Relaxed point defects in Ta2Cd4O9 (P-3c1)

Each is one defect in a periodic cell, named by the atoms that it adds and removes. Nearby atoms may have rearranged, and its site needn't be the most stable one. Unless it was free, the lattice is the bulk crystal's, which may come from another functional.

F in place of one O atom (Cd24FO53Ta12, charge -1), loosely relaxed in r2SCAN:
90
Lattice="8.3307 4.8097 0 0 9.6195 0 0 0 14.6169" pbc="T T T"
Cd 2.771 8.044 0.249
Cd 8.321 8.047 0.332
Cd 5.557 12.771 0.648
O 3.368 3.401 1.208
O 6.74 5.056 1.178
O 0.757 8.149 1.215
O 6.539 10.793 1.235
O 1.117 1.464 1.345
O 0.97 5.037 1.281
O 3.716 6.28 1.272
O 6.276 7.918 1.309
O 3.833 9.743 1.277
Ta 0.039 0.072 2.04
Ta 2.682 4.953 2.124
Ta 5.514 9.463 2.139
Cd 2.935 1.796 2.786
Cd 8.17 11.228 2.921
Cd 5.643 6.313 2.981
O 2.018 3.581 3.658
O 4.1 4.93 3.673
O 7.778 6.043 3.661
O 1.889 6.107 3.673
O 4.828 8.199 3.691
O 6.974 9.544 3.671
O 4.779 10.685 3.688
Cd 5.669 12.832 3.723
O 8.204 13.289 3.66
F 1.857 9.912 3.992
Cd 0.011 3.221 4.452
Cd 2.795 7.922 4.464
Ta 2.779 4.756 5.228
Ta 5.55 9.608 5.245
Ta 0.002 0.022 5.303
O 3.712 3.358 6.05
O 1.042 4.655 6.05
O 6.627 4.658 6.006
O 6.536 8.153 6.039
O 0.719 1.595 6.098
O 3.481 6.323 6.074
O 1.023 8.247 6.101
O 3.862 9.404 6.099
O 6.318 11.12 6.052
Cd 0.024 6.41 6.993
Cd 5.53 6.409 7.007
Cd 2.772 11.175 6.995
Cd 5.539 12.799 7.478
Cd 8.314 8.027 7.644
Cd 2.783 8.005 7.671
O 2.036 3.238 8.614
O 4.496 4.935 8.579
O 1.792 6.214 8.613
O 7.323 6.215 8.6
O 4.817 8.06 8.643
O 1.697 9.76 8.625
O 7.263 9.774 8.623
O 4.56 11.037 8.588
O 7.573 12.868 8.576
Ta 2.79 4.793 9.404
Ta 8.299 4.794 9.409
Ta 5.542 9.641 9.422
Cd 2.761 1.613 10.219
Cd 5.553 6.412 10.227
Cd 8.321 11.219 10.219
O 0.707 1.267 10.955
O 3.5 3.559 10.976
O 1.317 4.807 10.955
O 6.866 4.802 10.977
O 3.498 6.076 10.953
O 0.704 8.36 10.965
O 6.261 8.37 10.975
O 4.091 9.643 10.979
O 6.265 10.898 10.98
Cd 2.766 8.028 11.67
Cd 8.317 8.024 11.701
Cd 5.54 3.221 11.824
Ta 2.754 4.824 12.519
Ta 8.321 4.827 12.523
Ta 5.554 9.634 12.532
O 1.756 3.413 13.325
O 4.462 4.692 13.33
O 2.019 6.394 13.301
O 7.613 6.39 13.344
O 4.559 8.212 13.314
O 1.727 9.52 13.299
O 7.273 9.47 13.322
O 7.349 13.038 13.35
O 4.844 11.188 13.376
Cd 2.796 1.647 14.264
Cd 5.526 6.405 14.29
Cd 8.302 11.247 14.305

F in place of one O atom (Cd56FO125Ta28, charge +1), loosely relaxed in r2SCAN:
210
Lattice="2.7769 14.4292 0 -11.1076 9.6195 0 -2.7769 4.8097 14.6169" pbc="T T T"
Cd 0.011 3.21 0.313
Cd -8.33 8.017 0.312
Cd -2.772 8.012 0.306
Cd -5.54 12.834 0.296
Cd -0.032 12.789 0.263
Cd -8.328 17.649 0.304
Cd -2.777 17.636 0.311
O -7.596 12.913 1.237
O 1.03 14.569 1.222
O -2.034 3.233 1.3
O -4.483 4.952 1.284
O -1.786 6.218 1.283
O -4.822 8.058 1.278
O 0.735 8.064 1.28
O -7.273 9.777 1.282
O -1.712 9.767 1.278
O -10.118 11.021 1.348
O -4.573 11.031 1.286
O 0.991 11.045 1.291
O -2.047 12.865 1.278
O -10.045 14.586 1.279
O -4.479 14.581 1.281
O -1.776 15.84 1.281
O -7.337 15.867 1.284
O -4.817 17.684 1.288
O -7.259 19.397 1.285
O -4.563 20.655 1.289
O -7.594 22.512 1.322
Ta -2.769 4.808 2.099
Ta -5.55 9.613 2.096
Ta 0.003 9.62 2.095
Ta -2.766 14.43 2.095
Ta -8.326 14.46 2.09
Ta -5.544 19.241 2.105
Ta -8.422 24.056 2.05
Cd -8.26 11.306 2.798
Cd -5.542 6.409 2.907
Cd -0.001 6.417 2.908
Cd -2.776 11.215 2.902
Cd -5.537 16.03 2.912
Cd 0.003 16.048 2.913
Cd -8.318 20.829 2.905
O -6.29 8.357 3.649
O -0.725 10.879 3.649
O -9.052 13.166 3.639
O -6.87 14.423 3.644
O -1.315 4.804 3.655
O -3.493 6.062 3.656
O -0.723 8.367 3.652
F -9.529 9.617 3.655
O -4.108 9.614 3.652
O -11.764 10.84 3.654
O -6.285 10.877 3.657
O -3.479 13.17 3.654
O -1.282 14.426 3.653
O -9.056 15.685 3.651
O -3.478 15.684 3.652
O -6.277 17.975 3.657
O -0.72 17.978 3.659
O -9.651 19.241 3.653
O -4.097 19.242 3.666
O -6.278 20.497 3.669
O -8.983 22.823 3.655
Cd -2.772 8.014 4.401
Cd -11.093 12.833 4.4
Cd -5.537 12.825 4.399
Cd 0.005 12.806 4.394
Cd -8.332 17.631 4.398
Cd -2.77 17.637 4.405
Cd -8.263 7.927 4.51
Ta -2.769 4.807 5.214
Ta -5.548 9.618 5.208
Ta 0.005 9.617 5.208
Ta -8.319 14.421 5.203
Ta -2.764 14.425 5.211
Ta -5.552 19.205 5.219
Ta -8.423 24.038 5.259
O -1.782 3.384 6.02
O -2.039 6.366 6.027
O -4.569 8.203 6.021
O -7.271 9.454 6.024
O -1.71 9.473 6.022
O -10.369 11.152 5.983
O -4.821 11.175 6.023
O -7.339 13.007 6.019
O -1.777 13.014 6.027
O -10.036 14.27 6.022
O -4.477 14.271 6.025
O -7.596 15.979 6.02
O -2.039 15.988 6.025
O -10.12 17.827 6.025
O -4.568 17.797 6.028
O -7.272 19.079 6.028
O -1.704 19.084 6.033
O -10.366 20.812 6.008
O -7.343 22.643 5.964
O 1.029 14.285 6.087
O -4.819 20.751 6.071
Cd -5.538 6.406 7.012
Cd -8.33 11.214 6.994
Cd -2.776 11.22 6.997
Cd -11.1 16.025 6.997
Cd -5.556 16.011 7.005
Cd -0.029 16.068 7.047
Cd -8.324 20.835 6.998
Cd -2.771 8.017 7.621
Cd -11.103 12.826 7.62
Cd -5.55 12.818 7.623
Cd -8.329 17.627 7.623
Cd -2.787 17.636 7.627
Cd -0.017 12.805 7.657
Cd -5.549 22.441 7.658
O -3.757 6.227 8.601
O -0.726 8.048 8.591
O -6.276 8.054 8.594
O -9.399 9.765 8.576
O -3.836 9.765 8.588
O -6.539 11.022 8.584
O -0.991 11.013 8.591
O -9.06 12.861 8.584
O -3.501 12.864 8.588
O -12.173 14.572 8.593
O -6.614 14.567 8.589
O -1.059 14.577 8.599
O -9.315 15.833 8.586
O -3.763 15.837 8.589
O -6.283 17.676 8.589
O -0.743 17.688 8.616
O -9.393 19.383 8.588
O -3.837 19.384 8.6
O -6.546 20.648 8.588
O -9.054 22.492 8.574
O -9.313 25.463 8.585
Ta -2.774 4.818 9.425
Ta -5.548 9.618 9.41
Ta -8.33 14.421 9.407
Ta -2.78 14.426 9.41
Ta -11.105 19.225 9.413
Ta -5.556 19.234 9.409
Ta -8.334 24.049 9.41
Cd -8.33 11.217 10.215
Cd -2.774 11.218 10.221
Cd -11.104 16.027 10.219
Cd -5.554 16.029 10.22
Cd 0.001 16.034 10.237
Cd -8.333 20.841 10.219
Cd -2.779 20.843 10.227
O -2.043 6.069 10.976
O -4.824 8.359 10.966
O -7.007 9.618 10.958
O -1.452 9.615 10.964
O -10.38 10.879 10.957
O -4.825 10.878 10.96
O -7.605 13.163 10.959
O -2.048 13.167 10.962
O -9.785 14.423 10.959
O -4.231 14.424 10.956
O -7.603 15.683 10.957
O -2.052 15.687 10.962
O -10.38 17.974 10.965
O -4.83 17.979 10.958
O -7.009 19.238 10.96
O -1.454 19.248 10.979
O -10.381 20.497 10.959
O -4.831 20.5 10.959
O -7.604 22.788 10.956
O -9.786 24.046 10.956
O -10.379 27.599 10.974
Cd -2.776 8.015 11.71
Cd -11.106 12.824 11.707
Cd -5.554 12.825 11.701
Cd -8.328 17.632 11.697
Cd -2.778 17.636 11.688
Cd -11.106 22.445 11.704
Cd -5.557 22.447 11.704
Ta -2.777 4.807 12.522
Ta -5.552 9.626 12.512
Ta -8.327 14.423 12.509
Ta -2.777 14.422 12.509
Ta -11.105 19.243 12.514
Ta -5.558 19.24 12.51
Ta -8.329 24.051 12.51
O -6.548 8.219 13.331
O -3.841 9.469 13.339
O -6.282 11.182 13.333
O -9.318 13.018 13.335
O -3.762 13.012 13.33
O -6.615 14.274 13.331
O -1.063 14.286 13.334
O -9.05 15.987 13.329
O -3.521 15.981 13.318
O -12.094 17.829 13.336
O -6.538 17.824 13.329
O -0.984 17.823 13.342
O -9.387 19.099 13.325
O -3.838 19.091 13.322
O -11.833 20.799 13.335
O -6.28 20.799 13.335
O -9.315 22.641 13.33
O -6.617 23.903 13.333
O -9.06 25.608 13.335
O -3.495 6.365 13.359
O -12.173 14.279 13.353
Cd -8.328 11.22 14.301
Cd -2.773 11.224 14.299
Cd -11.099 16.034 14.266
Cd -5.566 16.023 14.299
Cd -8.328 20.848 14.3
Cd -2.793 20.86 14.268
Cd -11.104 25.653 14.305

F in place of one O atom (Cd24FO53Ta12, charge +1), loosely relaxed in HSE06:
90
Lattice="8.3307 4.8097 0 0 9.6195 0 0 0 14.6169" pbc="T T T"
Cd 0.009 3.216 0.308
Cd 2.767 8.034 0.31
Cd 5.533 12.797 0.25
O 3.507 3.304 1.243
O 6.595 4.954 1.22
O 1.076 4.969 1.289
O 3.764 6.25 1.298
O 0.725 8.093 1.32
O 6.294 8.059 1.301
O 3.856 9.78 1.277
O 6.538 11.038 1.304
O 0.983 1.402 1.356
Ta 2.786 4.845 2.101
Ta 8.237 4.818 2.055
Ta 5.563 9.62 2.105
Cd 2.851 1.685 2.783
Cd 0.016 6.401 2.904
Cd 5.551 6.435 2.907
O 2.066 3.546 3.639
O 4.826 10.869 3.65
O 4.261 4.805 3.651
O 7.663 6.023 3.651
O 2.069 6.064 3.663
O 4.822 8.365 3.651
F 1.569 9.617 3.651
O 7.01 9.615 3.653
O 7.671 13.203 3.651
Cd 0.015 3.209 4.397
Cd 5.555 12.801 4.397
Cd 2.849 7.931 4.521
Ta 2.787 4.77 5.202
Ta 8.241 4.796 5.247
Ta 5.567 9.618 5.199
O 0.732 1.525 5.966
O 3.761 3.366 6.013
O 1.079 4.641 6.016
O 3.515 6.311 6.049
O 0.982 8.215 5.958
O 6.534 8.199 6.009
O 3.858 9.451 6.024
O 6.3 11.181 5.994
O 6.597 4.659 6.082
Cd 0.009 6.401 6.996
Cd 2.765 11.201 6.99
Cd 5.532 6.439 7.054
Cd 0.001 3.21 7.636
Cd 2.77 8.017 7.682
Cd 5.533 12.807 7.669
O 2.044 3.252 8.593
O 4.479 4.948 8.614
O 1.788 6.214 8.586
O 7.353 6.222 8.59
O 4.817 8.059 8.617
O 1.693 9.769 8.58
O 7.25 9.767 8.586
O 4.563 11.013 8.59
O 7.603 12.881 8.587
Ta 2.764 4.804 9.418
Ta 8.322 4.812 9.418
Ta 5.551 9.619 9.421
Cd 2.771 1.602 10.221
Cd 5.542 6.413 10.245
Cd 8.328 11.227 10.219
O 0.723 1.261 10.962
O 3.487 3.555 10.962
O 1.317 4.814 10.959
O 6.874 4.813 10.958
O 3.489 6.075 10.96
O 0.722 8.369 10.957
O 6.277 8.366 10.967
O 4.099 9.623 10.959
O 6.278 10.883 10.954
Cd 5.543 3.211 11.675
Cd 2.771 8.023 11.698
Cd 8.328 8.017 11.7
Ta 2.767 4.819 12.501
Ta 8.324 4.81 12.5
Ta 5.553 9.623 12.499
O 1.784 3.408 13.324
O 4.48 4.678 13.307
O 2.048 6.367 13.337
O 7.609 6.358 13.342
O 4.561 8.226 13.32
O 1.696 9.477 13.338
O 7.252 9.479 13.334
O 4.821 11.179 13.313
O 7.349 13.019 13.318
Cd 2.769 1.608 14.237
Cd -0.001 6.415 14.282
Cd 5.534 6.436 14.251

F in place of one O atom (Cd24FO53Ta12, atomic moments summing to 0.6 μB), loosely relaxed in HSE06:
90
Lattice="8.3307 4.8097 0 0 9.6195 0 0 0 14.6169" pbc="T T T"
Cd 0.014 3.217 0.34
Cd 2.774 8.038 0.343
Cd 5.537 12.796 0.285
O 3.503 3.305 1.248
O 6.612 4.952 1.222
O 0.993 1.397 1.348
O 1.086 4.976 1.287
O 3.773 6.246 1.297
O 0.733 8.093 1.328
O 6.294 8.06 1.307
O 3.869 9.787 1.27
O 6.547 11.032 1.303
Ta 2.792 4.85 2.114
Ta 8.249 4.822 2.066
Ta 5.568 9.621 2.118
Cd 2.854 1.687 2.812
Cd 0.017 6.406 2.94
Cd 5.563 6.437 2.965
O 2.069 3.553 3.648
O 4.253 4.807 3.661
O 7.691 6.021 3.659
O 2.072 6.061 3.668
O 4.826 8.377 3.66
F 1.583 9.624 3.666
O 7.009 9.622 3.663
O 4.833 10.87 3.658
O 7.697 13.212 3.668
Cd 0.018 3.214 4.374
Cd 5.572 12.809 4.36
Cd 2.852 7.931 4.506
Ta 2.793 4.769 5.205
Ta 5.568 9.625 5.203
Ta 8.251 4.802 5.259
O 0.733 1.532 5.99
O 3.768 3.374 6.033
O 1.084 4.639 6.026
O 0.993 8.228 5.985
O 6.538 8.212 6.026
O 3.867 9.451 6.045
O 6.296 11.185 6.012
O 6.611 4.665 6.1
O 3.507 6.312 6.064
Cd 0.013 6.403 6.978
Cd 5.532 6.447 7.038
Cd 2.771 11.203 6.979
Cd 0.002 3.212 7.622
Cd 2.771 8.022 7.674
Cd 5.536 12.812 7.653
O 2.041 3.257 8.607
O 4.481 4.951 8.626
O 1.788 6.219 8.599
O 7.353 6.23 8.606
O 4.816 8.062 8.633
O 1.697 9.774 8.599
O 7.254 9.769 8.599
O 4.566 11.021 8.604
O 7.6 12.886 8.605
Ta 2.765 4.808 9.425
Ta 8.322 4.818 9.427
Ta 5.554 9.625 9.427
Cd 2.772 1.606 10.224
Cd 0 6.423 10.22
Cd 5.544 6.419 10.247
O 0.725 1.265 10.974
O 3.489 3.56 10.97
O 1.319 4.819 10.968
O 6.875 4.819 10.97
O 3.491 6.08 10.969
O 0.723 8.374 10.969
O 6.28 8.371 10.977
O 4.101 9.628 10.968
O 6.281 10.886 10.961
Cd 0.001 3.212 11.716
Cd 5.545 3.214 11.691
Cd 2.774 8.028 11.716
Ta 2.772 4.825 12.513
Ta 8.327 4.814 12.515
Ta 5.559 9.625 12.511
O 1.788 3.411 13.325
O 4.486 4.683 13.314
O 2.05 6.374 13.34
O 7.607 6.364 13.346
O 4.567 8.227 13.324
O 1.701 9.483 13.343
O 7.258 9.486 13.339
O 4.824 11.186 13.313
O 7.354 13.019 13.324
Cd 2.775 1.613 14.261
Cd 0.005 6.419 14.312
Cd 5.537 6.439 14.29

F in place of one O atom (Cd24FO53Ta12, charge -1), relaxed in HSE06:
90
Lattice="8.3307 4.8097 0 0 9.6195 0 0 0 14.6169" pbc="T T T"
Cd 2.772 8.044 0.265
Cd 8.324 8.043 0.339
Cd 5.555 12.77 0.653
O 3.37 3.393 1.218
O 6.739 5.057 1.175
O 0.758 8.152 1.224
O 6.538 10.797 1.245
O 0.981 5.027 1.284
O 3.707 6.271 1.279
O 6.276 7.932 1.311
O 3.842 9.736 1.284
O 1.104 1.45 1.353
Ta 0.023 0.065 2.043
Ta 2.687 4.94 2.129
Ta 5.519 9.475 2.143
Cd 2.936 1.794 2.791
Cd 8.177 11.225 2.918
Cd 5.632 6.313 2.977
O 2.017 3.58 3.661
O 4.093 4.929 3.677
O 7.776 6.038 3.662
O 1.895 6.099 3.669
O 4.831 8.205 3.685
O 6.974 9.54 3.672
O 4.783 10.689 3.686
Cd 5.665 12.833 3.736
O 8.192 13.286 3.661
F 1.851 9.889 3.974
Cd 0.011 3.218 4.447
Cd 2.804 7.909 4.468
Ta 2.776 4.758 5.222
Ta 5.551 9.609 5.234
Ta 8.33 4.825 5.292
O 1.044 4.659 6.043
O 6.634 4.662 6.005
O 6.528 8.157 6.032
O 6.318 11.11 6.049
O 0.721 1.584 6.087
O 3.703 3.367 6.053
O 3.481 6.316 6.071
O 1.021 8.252 6.099
O 3.869 9.413 6.095
Cd 0.023 6.411 6.984
Cd 5.529 6.411 6.999
Cd 2.771 11.18 6.987
Cd 5.539 12.797 7.484
Cd 8.316 8.025 7.644
Cd 2.783 8.009 7.677
O 2.033 3.252 8.624
O 4.488 4.934 8.585
O 1.797 6.214 8.617
O 7.33 6.213 8.605
O 4.816 8.069 8.647
O 1.691 9.76 8.629
O 7.256 9.766 8.627
O 4.567 11.031 8.595
O 7.575 12.88 8.585
Ta 2.789 4.798 9.415
Ta 8.301 4.798 9.419
Ta 5.543 9.641 9.432
Cd 2.76 1.618 10.219
Cd 5.551 6.415 10.227
Cd 8.318 11.224 10.22
O 0.709 1.269 10.956
O 3.5 3.566 10.976
O 1.319 4.816 10.957
O 6.869 4.81 10.977
O 3.497 6.08 10.954
O 0.709 8.366 10.964
O 6.264 8.374 10.977
O 4.092 9.646 10.978
O 6.266 10.896 10.981
Cd 2.769 8.029 11.675
Cd 8.321 8.025 11.701
Cd 5.543 3.221 11.816
Ta 2.757 4.827 12.511
Ta 8.323 4.827 12.514
Ta 5.553 9.634 12.524
O 1.767 3.418 13.317
O 4.458 4.697 13.322
O 2.021 6.387 13.302
O 7.613 6.383 13.334
O 4.565 8.218 13.31
O 1.72 9.522 13.297
O 7.266 9.473 13.318
O 7.36 13.041 13.34
O 4.841 11.181 13.366
Cd 2.794 1.646 14.262
Cd 5.526 6.409 14.284
Cd 8.302 11.245 14.301
